Relaxed structures from a DFT study of Mn at the Σ9 (114)[1-10] symmetric tilt grain boundary in fcc Rh

They can include metastable forms and reference structures, such as a clean host or a free molecule. Learned potentials proposed many of the starting structures, and made any amorphous part.

A slab (1 Mn and 216 Rh atoms, net moment 6.7 μB), relaxed in r2SCAN with the first 32 atoms held:
217
Lattice="10.7498 0 0 5.3749 11.4019 0 0 0 37.09" pbc="T T F"
Rh 3.36 7.096 17.914
Rh 6.048 7.096 17.914
Rh 8.735 7.096 17.914
Rh 11.423 7.096 17.914
Rh 2.017 0.627 18.522
Rh 4.704 0.627 18.522
Rh 7.391 0.627 18.522
Rh 10.079 0.627 18.522
Rh 4.704 5.004 19.015
Rh 7.391 5.004 19.015
Rh 10.079 5.004 19.015
Rh 12.767 5.004 19.015
Rh 4.704 8.548 19.587
Rh 7.391 8.548 19.587
Rh 10.079 8.548 19.587
Rh 12.767 8.548 19.587
Rh 3.36 2.859 19.709
Rh 6.048 2.859 19.709
Rh 8.735 2.859 19.709
Rh 11.423 2.859 19.709
Rh 6.048 10.693 20.263
Rh 8.735 10.693 20.263
Rh 11.423 10.693 20.263
Rh 14.11 10.693 20.263
Rh 3.36 6.315 20.772
Rh 6.048 6.315 20.772
Rh 8.735 6.315 20.772
Rh 11.423 6.315 20.772
Rh 2.017 1.376 21.355
Rh 4.704 1.376 21.355
Rh 7.391 1.376 21.355
Rh 10.079 1.376 21.355
Rh 3.361 5.946 6.498
Rh 6.048 5.946 6.498
Rh 8.736 5.946 6.498
Rh 11.423 5.946 6.498
Rh 3.361 3.238 7.383
Rh 6.048 3.238 7.383
Rh 8.736 3.238 7.383
Rh 11.423 3.238 7.383
Rh 4.704 7.884 7.696
Rh 7.391 7.884 7.696
Rh 10.079 7.884 7.696
Rh 12.766 7.884 7.696
Rh 2.018 0.884 7.955
Rh 4.705 0.885 7.955
Rh 7.393 0.885 7.955
Rh 10.08 0.885 7.955
Rh 4.705 5.326 8.581
Rh 7.392 5.326 8.581
Rh 10.08 5.326 8.581
Rh 12.767 5.326 8.581
Rh 6.049 9.922 8.886
Rh 8.736 9.922 8.886
Rh 11.423 9.922 8.886
Rh 14.111 9.922 8.886
Rh 2.017 2.854 9.573
Rh 4.705 2.854 9.573
Rh 7.392 2.854 9.573
Rh 10.079 2.854 9.573
Rh 6.049 7.318 9.898
Rh 8.736 7.318 9.898
Rh 11.424 7.318 9.898
Rh 14.111 7.318 9.898
Rh 2.017 0.31 10.415
Rh 4.705 0.31 10.415
Rh 7.392 0.31 10.415
Rh 10.079 0.31 10.415
Rh 3.361 4.776 10.811
Rh 6.048 4.776 10.811
Rh 8.736 4.776 10.811
Rh 11.423 4.776 10.811
Rh 4.705 9.211 11.216
Rh 7.393 9.211 11.216
Rh 10.08 9.211 11.216
Rh 12.767 9.211 11.216
Rh 3.361 2.223 11.752
Rh 6.048 2.223 11.752
Rh 8.736 2.223 11.752
Rh 11.423 2.223 11.752
Rh 4.704 6.691 12.119
Rh 7.392 6.691 12.119
Rh 10.079 6.691 12.119
Rh 12.767 6.691 12.119
Rh 6.048 11.081 12.633
Rh 8.736 11.08 12.633
Rh 11.423 11.08 12.632
Rh 14.11 11.08 12.633
Rh 2.017 4.149 13.04
Rh 4.705 4.149 13.04
Rh 7.392 4.149 13.04
Rh 10.079 4.149 13.04
Rh 6.048 8.592 13.503
Rh 8.736 8.592 13.503
Rh 11.423 8.592 13.503
Rh 14.111 8.592 13.503
Rh 2.017 1.558 13.975
Rh 4.704 1.558 13.975
Rh 7.392 1.558 13.975
Rh 10.079 1.558 13.975
Rh 3.36 6.081 14.351
Rh 6.047 6.081 14.351
Rh 8.735 6.081 14.351
Rh 11.422 6.081 14.351
Rh 7.393 10.46 14.944
Rh 10.08 10.46 14.944
Rh 12.767 10.46 14.944
Rh 15.455 10.46 14.944
Rh 3.361 3.476 15.217
Rh 6.048 3.476 15.217
Rh 8.736 3.476 15.217
Rh 11.423 3.476 15.217
Rh 4.704 7.988 15.782
Rh 7.391 7.988 15.782
Rh 10.079 7.989 15.782
Rh 12.766 7.989 15.782
Rh 0.673 0.943 16.234
Rh 3.361 0.943 16.234
Rh 6.048 0.943 16.233
Rh 8.735 0.943 16.234
Rh 4.704 5.368 16.478
Rh 7.391 5.369 16.478
Rh 10.079 5.369 16.478
Rh 12.766 5.368 16.478
Rh 2.017 2.934 17.415
Rh 4.704 2.934 17.415
Rh 7.392 2.934 17.414
Rh 10.079 2.935 17.415
Rh 6.047 9.837 17.381
Rh 8.735 9.837 17.382
Rh 11.422 9.837 17.382
Rh 14.11 9.837 17.382
Rh 2.016 4.138 21.917
Rh 4.702 4.138 21.917
Rh 7.391 4.137 21.918
Rh 10.079 4.138 21.918
Rh 6.047 8.629 21.876
Rh 8.736 8.629 21.876
Rh 11.423 8.629 21.877
Rh 14.109 8.629 21.877
Rh 6.047 11.062 22.808
Rh 8.735 11.061 22.808
Rh 11.423 11.061 22.809
Rh 14.109 11.061 22.809
Rh 4.703 6.65 23.067
Rh 10.079 6.65 23.068
Rh 12.766 6.648 23.069
Rh 7.391 6.651 23.068
Rh 3.359 2.278 23.474
Rh 6.046 2.275 23.477
Rh 8.737 2.275 23.476
Rh 11.424 2.278 23.474
Rh 4.703 9.17 24.078
Rh 7.391 9.172 24.077
Rh 10.079 9.17 24.078
Rh 12.766 9.169 24.079
Rh 3.362 4.753 24.347
Rh 6.052 4.751 24.338
Rh 8.731 4.751 24.338
Rh 11.421 4.753 24.347
Rh 2.016 0.364 24.932
Rh 4.705 0.361 24.936
Rh 7.391 0.359 24.938
Rh 10.078 0.361 24.936
Rh 6.048 7.269 25.337
Rh 8.734 7.269 25.338
Rh 11.424 7.27 25.347
Rh 14.109 7.27 25.347
Rh 4.707 2.876 25.75
Rh 7.391 2.874 25.748
Rh 10.075 2.875 25.75
Rh 2.016 2.875 25.757
Rh 6.048 9.842 26.273
Rh 8.734 9.842 26.273
Rh 11.422 9.84 26.28
Rh 14.11 9.84 26.28
Rh 4.708 5.373 26.619
Rh 7.391 5.374 26.628
Rh 10.074 5.372 26.619
Rh 12.766 5.372 26.624
Rh 0.677 0.966 27.144
Rh 3.356 0.966 27.144
Rh 6.046 0.961 27.148
Rh 8.736 0.961 27.148
Rh 4.705 7.889 27.572
Rh 7.39 7.887 27.574
Rh 10.075 7.889 27.572
Rh 12.765 7.887 27.582
Rh 3.36 3.469 27.988
Rh 6.046 3.465 27.986
Rh 8.736 3.465 27.985
Rh 11.422 3.468 27.988
Rh 7.392 10.453 28.475
Rh 10.071 10.474 28.474
Rh 12.766 10.463 28.483
Rh 15.462 10.474 28.473
Rh 3.391 6.027 28.921
Rh 6.053 6.034 28.924
Rh 8.73 6.034 28.925
Rh 11.391 6.027 28.921
Rh 2.017 1.618 29.424
Rh 4.705 1.626 29.427
Rh 7.392 1.623 29.429
Rh 10.079 1.626 29.427
Rh 6.046 8.571 29.731
Rh 8.738 8.571 29.731
Rh 11.418 8.576 29.749
Rh 14.114 8.576 29.749
Rh 2.017 4.138 30.134
Rh 4.709 4.138 30.117
Rh 7.392 4.134 30.105
Rh 10.074 4.138 30.117
Rh 6.047 11.11 30.592
Rh 8.736 11.109 30.592
Rh 11.419 11.115 30.596
Rh 14.114 11.115 30.596
Mn 12.767 6.692 30.992

A slab (1 Mn and 215 Rh atoms, net moment 3.7 μB), relaxed in r2SCAN with the first 32 atoms held:
216
Lattice="10.7498 0 0 5.3749 11.4019 0 0 0 37.09" pbc="T T F"
Rh 3.36 7.096 17.914
Rh 6.048 7.096 17.914
Rh 8.735 7.096 17.914
Rh 11.423 7.096 17.914
Rh 2.017 0.627 18.522
Rh 4.704 0.627 18.522
Rh 7.391 0.627 18.522
Rh 10.079 0.627 18.522
Rh 4.704 5.004 19.015
Rh 7.391 5.004 19.015
Rh 10.079 5.004 19.015
Rh 12.767 5.004 19.015
Rh 4.704 8.548 19.587
Rh 7.391 8.548 19.587
Rh 10.079 8.548 19.587
Rh 12.767 8.548 19.587
Rh 3.36 2.859 19.709
Rh 6.048 2.859 19.709
Rh 8.735 2.859 19.709
Rh 11.423 2.859 19.709
Rh 6.048 10.693 20.263
Rh 8.735 10.693 20.263
Rh 11.423 10.693 20.263
Rh 14.11 10.693 20.263
Rh 3.36 6.315 20.772
Rh 6.048 6.315 20.772
Rh 8.735 6.315 20.772
Rh 11.423 6.315 20.772
Rh 2.017 1.376 21.355
Rh 4.704 1.376 21.355
Rh 7.391 1.376 21.355
Rh 10.079 1.376 21.355
Rh 3.361 5.947 6.498
Rh 6.048 5.947 6.498
Rh 8.736 5.947 6.498
Rh 11.423 5.947 6.498
Rh 3.359 3.238 7.383
Rh 6.047 3.238 7.383
Rh 8.734 3.238 7.383
Rh 11.422 3.238 7.383
Rh 4.704 7.884 7.695
Rh 7.391 7.884 7.695
Rh 10.079 7.884 7.695
Rh 12.766 7.884 7.695
Rh 2.011 0.885 7.955
Rh 4.699 0.885 7.955
Rh 7.386 0.885 7.955
Rh 10.074 0.885 7.955
Rh 4.704 5.325 8.581
Rh 7.392 5.325 8.581
Rh 10.079 5.326 8.581
Rh 12.767 5.326 8.581
Rh 6.048 9.922 8.886
Rh 8.736 9.922 8.885
Rh 11.423 9.922 8.885
Rh 14.111 9.922 8.886
Rh 2.017 2.854 9.573
Rh 4.705 2.854 9.573
Rh 7.392 2.854 9.573
Rh 10.079 2.854 9.573
Rh 6.048 7.318 9.897
Rh 8.736 7.318 9.897
Rh 11.423 7.318 9.897
Rh 14.111 7.318 9.897
Rh 2.018 0.31 10.415
Rh 4.705 0.31 10.415
Rh 7.393 0.31 10.415
Rh 10.08 0.31 10.415
Rh 3.361 4.776 10.811
Rh 6.048 4.776 10.81
Rh 8.736 4.776 10.81
Rh 11.423 4.776 10.81
Rh 4.705 9.211 11.216
Rh 7.392 9.211 11.216
Rh 10.08 9.211 11.216
Rh 12.767 9.211 11.216
Rh 3.361 2.223 11.752
Rh 6.048 2.222 11.752
Rh 8.736 2.223 11.752
Rh 11.423 2.223 11.752
Rh 4.704 6.691 12.119
Rh 7.392 6.69 12.119
Rh 10.079 6.691 12.119
Rh 12.767 6.691 12.119
Rh 6.048 11.08 12.632
Rh 8.736 11.08 12.632
Rh 11.423 11.08 12.632
Rh 14.111 11.08 12.632
Rh 2.017 4.149 13.04
Rh 4.705 4.149 13.04
Rh 7.392 4.149 13.04
Rh 10.08 4.149 13.04
Rh 6.048 8.592 13.503
Rh 8.736 8.592 13.503
Rh 11.423 8.592 13.503
Rh 14.111 8.592 13.503
Rh 2.017 1.558 13.975
Rh 4.705 1.558 13.975
Rh 7.392 1.558 13.975
Rh 10.079 1.558 13.975
Rh 3.36 6.081 14.351
Rh 6.047 6.081 14.351
Rh 8.735 6.081 14.351
Rh 11.422 6.081 14.351
Rh 7.393 10.46 14.944
Rh 10.08 10.46 14.944
Rh 12.767 10.46 14.944
Rh 15.455 10.46 14.944
Rh 3.361 3.476 15.217
Rh 6.048 3.476 15.217
Rh 8.736 3.476 15.217
Rh 11.423 3.476 15.217
Rh 4.704 7.988 15.782
Rh 7.391 7.988 15.782
Rh 10.079 7.988 15.782
Rh 12.766 7.988 15.782
Rh 0.673 0.943 16.234
Rh 3.361 0.943 16.234
Rh 6.048 0.943 16.233
Rh 8.736 0.943 16.233
Rh 4.704 5.368 16.478
Rh 7.391 5.368 16.479
Rh 10.079 5.368 16.478
Rh 12.766 5.368 16.478
Rh 2.017 2.934 17.415
Rh 4.705 2.934 17.415
Rh 7.392 2.934 17.415
Rh 10.079 2.934 17.415
Rh 6.047 9.837 17.382
Rh 8.735 9.837 17.382
Rh 11.422 9.836 17.382
Rh 14.109 9.837 17.381
Rh 2.016 4.139 21.918
Rh 4.704 4.138 21.914
Rh 7.391 4.136 21.918
Rh 10.078 4.138 21.915
Rh 6.048 8.629 21.875
Rh 8.735 8.628 21.875
Rh 11.423 8.628 21.875
Rh 14.11 8.628 21.875
Rh 6.048 11.061 22.81
Rh 8.733 11.061 22.81
Rh 11.422 11.06 22.808
Rh 14.11 11.061 22.808
Rh 4.703 6.646 23.066
Rh 7.391 6.647 23.065
Rh 10.079 6.646 23.066
Rh 12.766 6.647 23.067
Rh 3.357 2.277 23.473
Rh 6.045 2.276 23.48
Rh 8.737 2.276 23.48
Rh 11.425 2.278 23.473
Rh 4.702 9.168 24.074
Rh 7.391 9.171 24.076
Rh 10.08 9.168 24.075
Rh 12.766 9.168 24.076
Rh 6.049 4.755 24.348
Rh 8.735 4.755 24.348
Rh 3.359 4.752 24.352
Rh 11.424 4.752 24.352
Rh 2.016 0.362 24.943
Rh 4.702 0.359 24.936
Rh 7.391 0.361 24.934
Rh 10.081 0.359 24.936
Rh 6.049 7.267 25.337
Rh 8.733 7.267 25.337
Rh 11.423 7.268 25.341
Rh 14.109 7.268 25.341
Rh 4.709 2.873 25.736
Rh 10.072 2.873 25.735
Rh 2.016 2.877 25.754
Rh 7.391 2.874 25.755
Rh 6.044 9.834 26.272
Rh 8.739 9.834 26.272
Rh 11.424 9.844 26.27
Rh 14.108 9.845 26.27
Rh 4.7 5.372 26.632
Rh 7.391 5.374 26.634
Rh 10.082 5.372 26.632
Rh 12.766 5.37 26.648
Rh 6.045 0.961 27.149
Rh 8.737 0.961 27.149
Rh 0.675 0.963 27.153
Rh 3.357 0.964 27.153
Rh 4.705 7.899 27.562
Rh 7.39 7.89 27.568
Rh 10.075 7.899 27.562
Rh 12.765 7.885 27.576
Rh 3.351 3.466 28.006
Rh 6.036 3.466 27.977
Rh 8.745 3.465 27.977
Rh 11.431 3.465 28.006
Rh 7.392 10.443 28.473
Rh 10.08 10.465 28.477
Rh 12.766 10.458 28.474
Rh 15.453 10.465 28.476
Rh 3.357 6.035 28.906
Rh 6.04 6.042 28.921
Rh 8.743 6.042 28.921
Rh 11.426 6.034 28.906
Rh 2.016 1.606 29.42
Rh 4.701 1.628 29.425
Rh 7.392 1.628 29.419
Rh 10.082 1.628 29.425
Rh 6.043 8.566 29.725
Rh 8.74 8.566 29.725
Rh 11.423 8.572 29.727
Rh 14.11 8.572 29.727
Rh 4.738 4.146 30.112
Rh 10.045 4.146 30.112
Rh 7.392 4.15 30.1
Mn 2.016 4.115 30.202
Rh 6.045 11.101 30.595
Rh 8.738 11.101 30.596
Rh 11.424 11.114 30.59
Rh 14.108 11.115 30.59

A slab (1 Mn and 215 Rh atoms, net moment 4.3 μB), relaxed in r2SCAN with the first 32 atoms held:
216
Lattice="10.7498 0 0 5.3749 11.4019 0 0 0 37.09" pbc="T T F"
Rh 3.36 7.096 17.914
Rh 6.048 7.096 17.914
Rh 8.735 7.096 17.914
Rh 11.423 7.096 17.914
Rh 2.017 0.627 18.522
Rh 4.704 0.627 18.522
Rh 7.391 0.627 18.522
Rh 10.079 0.627 18.522
Rh 4.704 5.004 19.015
Rh 7.391 5.004 19.015
Rh 10.079 5.004 19.015
Rh 12.767 5.004 19.015
Rh 4.704 8.548 19.587
Rh 7.391 8.548 19.587
Rh 10.079 8.548 19.587
Rh 12.767 8.548 19.587
Rh 3.36 2.859 19.709
Rh 6.048 2.859 19.709
Rh 8.735 2.859 19.709
Rh 11.423 2.859 19.709
Rh 6.048 10.693 20.263
Rh 8.735 10.693 20.263
Rh 11.423 10.693 20.263
Rh 14.11 10.693 20.263
Rh 3.36 6.315 20.772
Rh 6.048 6.315 20.772
Rh 8.735 6.315 20.772
Rh 11.423 6.315 20.772
Rh 2.017 1.376 21.355
Rh 4.704 1.376 21.355
Rh 7.391 1.376 21.355
Rh 10.079 1.376 21.355
Rh 3.361 5.946 6.498
Rh 6.048 5.946 6.498
Rh 8.736 5.947 6.498
Rh 11.423 5.946 6.498
Rh 3.36 3.238 7.383
Rh 6.048 3.238 7.383
Rh 8.735 3.238 7.383
Rh 11.422 3.238 7.383
Rh 4.704 7.884 7.695
Rh 7.391 7.884 7.695
Rh 10.079 7.884 7.695
Rh 12.766 7.884 7.695
Rh 2.016 0.885 7.955
Rh 4.703 0.885 7.955
Rh 7.391 0.885 7.955
Rh 10.078 0.884 7.955
Rh 4.705 5.326 8.581
Rh 7.392 5.326 8.581
Rh 10.079 5.326 8.581
Rh 12.767 5.326 8.581
Rh 6.048 9.922 8.885
Rh 8.736 9.922 8.885
Rh 11.423 9.922 8.885
Rh 14.111 9.922 8.885
Rh 2.017 2.854 9.573
Rh 4.705 2.854 9.573
Rh 7.392 2.854 9.573
Rh 10.079 2.854 9.573
Rh 6.049 7.318 9.897
Rh 8.736 7.318 9.897
Rh 11.423 7.318 9.897
Rh 14.111 7.318 9.897
Rh 2.017 0.31 10.415
Rh 4.705 0.31 10.415
Rh 7.392 0.31 10.415
Rh 10.079 0.31 10.415
Rh 3.361 4.776 10.81
Rh 6.048 4.776 10.81
Rh 8.736 4.776 10.81
Rh 11.423 4.776 10.81
Rh 4.705 9.211 11.216
Rh 7.393 9.211 11.216
Rh 10.08 9.211 11.216
Rh 12.767 9.211 11.216
Rh 3.361 2.223 11.752
Rh 6.048 2.223 11.752
Rh 8.736 2.223 11.752
Rh 11.423 2.223 11.752
Rh 4.705 6.691 12.119
Rh 7.392 6.691 12.119
Rh 10.079 6.691 12.119
Rh 12.767 6.691 12.119
Rh 6.048 11.081 12.632
Rh 8.736 11.081 12.632
Rh 11.423 11.081 12.632
Rh 14.11 11.081 12.632
Rh 2.017 4.149 13.04
Rh 4.705 4.149 13.04
Rh 7.392 4.149 13.04
Rh 10.08 4.149 13.04
Rh 6.048 8.592 13.503
Rh 8.736 8.592 13.503
Rh 11.423 8.592 13.503
Rh 14.111 8.592 13.503
Rh 2.017 1.558 13.975
Rh 4.704 1.558 13.975
Rh 7.392 1.558 13.975
Rh 10.079 1.558 13.975
Rh 3.36 6.081 14.351
Rh 6.047 6.081 14.351
Rh 8.735 6.081 14.351
Rh 11.422 6.081 14.351
Rh 7.393 10.46 14.943
Rh 10.08 10.46 14.944
Rh 12.767 10.46 14.944
Rh 15.455 10.46 14.943
Rh 3.361 3.476 15.217
Rh 6.048 3.476 15.217
Rh 8.736 3.476 15.217
Rh 11.423 3.476 15.217
Rh 4.704 7.988 15.782
Rh 7.391 7.988 15.782
Rh 10.079 7.988 15.782
Rh 12.766 7.988 15.782
Rh 0.673 0.943 16.234
Rh 3.361 0.943 16.233
Rh 6.048 0.943 16.234
Rh 8.735 0.943 16.234
Rh 4.704 5.369 16.478
Rh 7.391 5.368 16.478
Rh 10.079 5.368 16.479
Rh 12.766 5.368 16.478
Rh 2.017 2.935 17.415
Rh 4.705 2.935 17.415
Rh 7.392 2.935 17.415
Rh 10.079 2.934 17.414
Rh 6.047 9.837 17.38
Rh 8.735 9.837 17.381
Rh 11.422 9.836 17.381
Rh 14.11 9.837 17.381
Rh 2.016 4.14 21.917
Rh 4.704 4.139 21.916
Rh 7.39 4.139 21.917
Rh 10.078 4.139 21.916
Rh 6.048 8.629 21.882
Rh 8.735 8.629 21.877
Rh 11.422 8.629 21.876
Rh 14.11 8.629 21.877
Rh 6.047 11.062 22.809
Rh 8.735 11.062 22.809
Rh 11.422 11.062 22.809
Rh 14.109 11.062 22.808
Rh 4.703 6.649 23.067
Rh 7.392 6.649 23.067
Rh 10.08 6.648 23.068
Rh 12.765 6.648 23.068
Rh 3.361 2.277 23.474
Rh 6.048 2.279 23.473
Rh 8.735 2.277 23.474
Rh 11.423 2.279 23.471
Rh 4.7 9.173 24.083
Rh 7.395 9.173 24.083
Rh 10.081 9.169 24.077
Rh 12.764 9.169 24.077
Rh 3.362 4.751 24.343
Rh 6.048 4.753 24.348
Rh 8.734 4.751 24.343
Rh 11.423 4.754 24.348
Rh 2.016 0.367 24.935
Rh 4.706 0.361 24.937
Rh 7.389 0.361 24.937
Rh 10.079 0.367 24.935
Rh 6.047 7.269 25.338
Rh 8.738 7.267 25.341
Rh 14.106 7.268 25.341
Rh 11.423 7.271 25.351
Rh 2.015 2.873 25.749
Rh 10.08 2.873 25.749
Rh 4.705 2.873 25.753
Rh 7.391 2.873 25.753
Rh 6.047 9.843 26.272
Rh 8.732 9.841 26.262
Rh 11.422 9.846 26.278
Rh 14.113 9.841 26.262
Rh 4.704 5.376 26.625
Rh 7.39 5.375 26.625
Rh 10.076 5.368 26.625
Rh 12.769 5.368 26.625
Rh 6.048 0.95 27.164
Rh 0.673 0.959 27.153
Rh 3.364 0.955 27.151
Rh 8.731 0.956 27.151
Rh 4.702 7.89 27.566
Rh 7.391 7.89 27.565
Rh 10.08 7.893 27.575
Rh 12.762 7.893 27.575
Rh 3.356 3.475 27.976
Rh 6.047 3.462 27.988
Rh 8.739 3.475 27.976
Rh 11.422 3.466 27.982
Rh 7.4 10.46 28.468
Rh 10.088 10.459 28.51
Rh 12.758 10.459 28.51
Rh 15.445 10.46 28.468
Rh 3.361 6.042 28.923
Rh 6.048 6.035 28.915
Rh 8.735 6.042 28.922
Rh 11.423 6.019 28.913
Rh 2.025 1.628 29.424
Rh 4.708 1.623 29.407
Rh 7.389 1.623 29.406
Rh 10.072 1.628 29.424
Rh 11.422 8.547 29.737
Rh 6.048 8.575 29.72
Rh 8.731 8.571 29.723
Rh 14.114 8.571 29.723
Rh 2.021 4.141 30.101
Rh 4.705 4.147 30.105
Rh 7.39 4.147 30.105
Rh 10.074 4.142 30.102
Rh 6.048 11.115 30.589
Rh 8.697 11.109 30.602
Rh 14.149 11.109 30.603
Mn 11.422 11.109 30.69

A slab (1 Mn and 215 Rh atoms, net moment 1.7 μB), relaxed in r2SCAN with the first 32 atoms held:
216
Lattice="10.7498 0 0 5.3749 11.4019 0 0 0 37.09" pbc="T T F"
Rh 3.36 7.096 17.914
Rh 6.048 7.096 17.914
Rh 8.735 7.096 17.914
Rh 11.423 7.096 17.914
Rh 2.017 0.627 18.522
Rh 4.704 0.627 18.522
Rh 7.391 0.627 18.522
Rh 10.079 0.627 18.522
Rh 4.704 5.004 19.015
Rh 7.391 5.004 19.015
Rh 10.079 5.004 19.015
Rh 12.767 5.004 19.015
Rh 4.704 8.548 19.587
Rh 7.391 8.548 19.587
Rh 10.079 8.548 19.587
Rh 12.767 8.548 19.587
Rh 3.36 2.859 19.709
Rh 6.048 2.859 19.709
Rh 8.735 2.859 19.709
Rh 11.423 2.859 19.709
Rh 6.048 10.693 20.263
Rh 8.735 10.693 20.263
Rh 11.423 10.693 20.263
Rh 14.11 10.693 20.263
Rh 3.36 6.315 20.772
Rh 6.048 6.315 20.772
Rh 8.735 6.315 20.772
Rh 11.423 6.315 20.772
Rh 2.017 1.376 21.355
Rh 4.704 1.376 21.355
Rh 7.391 1.376 21.355
Rh 10.079 1.376 21.355
Rh 3.362 5.961 6.496
Rh 6.048 5.952 6.496
Rh 8.736 5.953 6.496
Rh 11.421 5.961 6.496
Rh 3.365 3.273 7.387
Rh 6.041 3.254 7.377
Rh 8.741 3.254 7.377
Rh 11.418 3.274 7.386
Rh 4.704 7.891 7.698
Rh 7.391 7.892 7.7
Rh 10.078 7.891 7.698
Rh 12.766 7.898 7.696
Mn 2.015 0.796 7.818
Rh 7.39 0.889 7.937
Rh 4.765 0.884 7.958
Rh 10.015 0.884 7.958
Rh 4.704 5.336 8.585
Rh 7.392 5.333 8.581
Rh 10.08 5.336 8.585
Rh 12.766 5.314 8.575
Rh 6.04 9.92 8.903
Rh 8.744 9.92 8.903
Rh 11.417 9.929 8.889
Rh 14.116 9.929 8.889
Rh 2.017 2.828 9.563
Rh 4.702 2.849 9.567
Rh 10.082 2.848 9.567
Rh 7.392 2.856 9.571
Rh 6.048 7.315 9.901
Rh 8.736 7.315 9.901
Rh 11.425 7.322 9.894
Rh 14.109 7.322 9.894
Rh 2.017 0.336 10.415
Rh 4.703 0.313 10.416
Rh 7.392 0.313 10.417
Rh 10.081 0.313 10.416
Rh 3.361 4.784 10.811
Rh 6.048 4.772 10.809
Rh 8.735 4.772 10.809
Rh 11.423 4.784 10.812
Rh 4.705 9.211 11.225
Rh 7.392 9.221 11.199
Rh 10.079 9.21 11.225
Rh 12.767 9.213 11.215
Rh 3.352 2.221 11.748
Rh 11.431 2.221 11.748
Rh 6.047 2.225 11.751
Rh 8.737 2.225 11.751
Rh 4.702 6.684 12.118
Rh 7.392 6.687 12.121
Rh 10.081 6.684 12.118
Rh 12.767 6.693 12.119
Rh 6.045 11.072 12.646
Rh 8.739 11.073 12.646
Rh 11.425 11.082 12.632
Rh 14.108 11.082 12.632
Rh 2.017 4.15 13.039
Rh 4.704 4.147 13.04
Rh 7.392 4.15 13.04
Rh 10.08 4.147 13.04
Rh 6.048 8.586 13.5
Rh 8.736 8.586 13.5
Rh 11.424 8.591 13.505
Rh 14.11 8.591 13.504
Rh 2.017 1.557 13.974
Rh 4.706 1.56 13.974
Rh 7.392 1.56 13.973
Rh 10.078 1.56 13.975
Rh 3.359 6.08 14.352
Rh 6.047 6.08 14.353
Rh 8.735 6.08 14.353
Rh 11.423 6.08 14.352
Rh 7.392 10.458 14.949
Rh 10.078 10.46 14.935
Rh 12.767 10.459 14.944
Rh 15.456 10.461 14.936
Rh 3.361 3.476 15.216
Rh 6.048 3.476 15.218
Rh 8.735 3.476 15.218
Rh 11.423 3.476 15.216
Rh 4.703 7.989 15.783
Rh 7.391 7.986 15.78
Rh 10.079 7.989 15.783
Rh 12.766 7.988 15.783
Rh 0.673 0.943 16.234
Rh 3.36 0.943 16.234
Rh 6.047 0.944 16.232
Rh 8.736 0.944 16.233
Rh 4.703 5.369 16.479
Rh 7.391 5.367 16.479
Rh 10.079 5.369 16.479
Rh 12.766 5.368 16.479
Rh 2.017 2.934 17.414
Rh 4.704 2.934 17.415
Rh 7.392 2.934 17.415
Rh 10.08 2.935 17.415
Rh 6.047 9.836 17.383
Rh 8.734 9.836 17.383
Rh 11.422 9.839 17.376
Rh 14.11 9.839 17.376
Rh 2.016 4.139 21.918
Rh 4.703 4.139 21.917
Rh 7.391 4.139 21.917
Rh 10.078 4.139 21.917
Rh 6.048 8.628 21.876
Rh 8.735 8.628 21.876
Rh 11.423 8.629 21.875
Rh 14.11 8.629 21.876
Rh 6.047 11.062 22.809
Rh 8.735 11.061 22.809
Rh 11.422 11.062 22.809
Rh 14.109 11.062 22.809
Rh 4.704 6.648 23.067
Rh 7.391 6.648 23.067
Rh 10.079 6.648 23.067
Rh 12.766 6.648 23.067
Rh 3.36 2.279 23.474
Rh 6.047 2.279 23.474
Rh 8.735 2.279 23.473
Rh 11.422 2.279 23.473
Rh 4.704 9.17 24.077
Rh 7.391 9.169 24.077
Rh 10.079 9.169 24.077
Rh 12.766 9.169 24.077
Rh 3.361 4.753 24.35
Rh 6.048 4.753 24.35
Rh 8.736 4.753 24.35
Rh 11.423 4.753 24.35
Rh 2.016 0.363 24.935
Rh 4.704 0.363 24.935
Rh 7.391 0.363 24.935
Rh 10.079 0.363 24.935
Rh 6.048 7.27 25.341
Rh 8.735 7.27 25.341
Rh 11.422 7.27 25.341
Rh 14.11 7.27 25.341
Rh 2.016 2.875 25.753
Rh 4.704 2.875 25.753
Rh 7.391 2.875 25.753
Rh 10.079 2.875 25.753
Rh 6.048 9.843 26.273
Rh 8.735 9.843 26.273
Rh 11.422 9.843 26.273
Rh 14.11 9.843 26.273
Rh 4.704 5.375 26.63
Rh 7.391 5.375 26.63
Rh 10.079 5.375 26.63
Rh 12.766 5.375 26.63
Rh 0.673 0.959 27.148
Rh 3.36 0.959 27.148
Rh 6.048 0.959 27.148
Rh 8.735 0.959 27.148
Rh 4.703 7.888 27.569
Rh 7.39 7.888 27.569
Rh 10.078 7.888 27.569
Rh 12.765 7.888 27.569
Rh 3.36 3.464 27.984
Rh 6.047 3.464 27.984
Rh 8.735 3.464 27.984
Rh 11.422 3.464 27.984
Rh 7.392 10.46 28.474
Rh 10.079 10.46 28.474
Rh 12.767 10.46 28.474
Rh 15.454 10.46 28.474
Rh 3.36 6.038 28.925
Rh 6.048 6.038 28.925
Rh 8.735 6.038 28.925
Rh 11.423 6.038 28.925
Rh 2.017 1.624 29.428
Rh 4.705 1.624 29.428
Rh 7.392 1.624 29.428
Rh 10.08 1.624 29.428
Rh 6.048 8.568 29.725
Rh 8.736 8.568 29.725
Rh 11.423 8.568 29.725
Rh 14.11 8.568 29.725
Rh 2.017 4.142 30.102
Rh 4.704 4.142 30.102
Rh 7.392 4.142 30.102
Rh 10.079 4.142 30.102
Rh 6.048 11.108 30.59
Rh 8.735 11.108 30.59
Rh 11.423 11.108 30.59
Rh 14.11 11.108 30.59
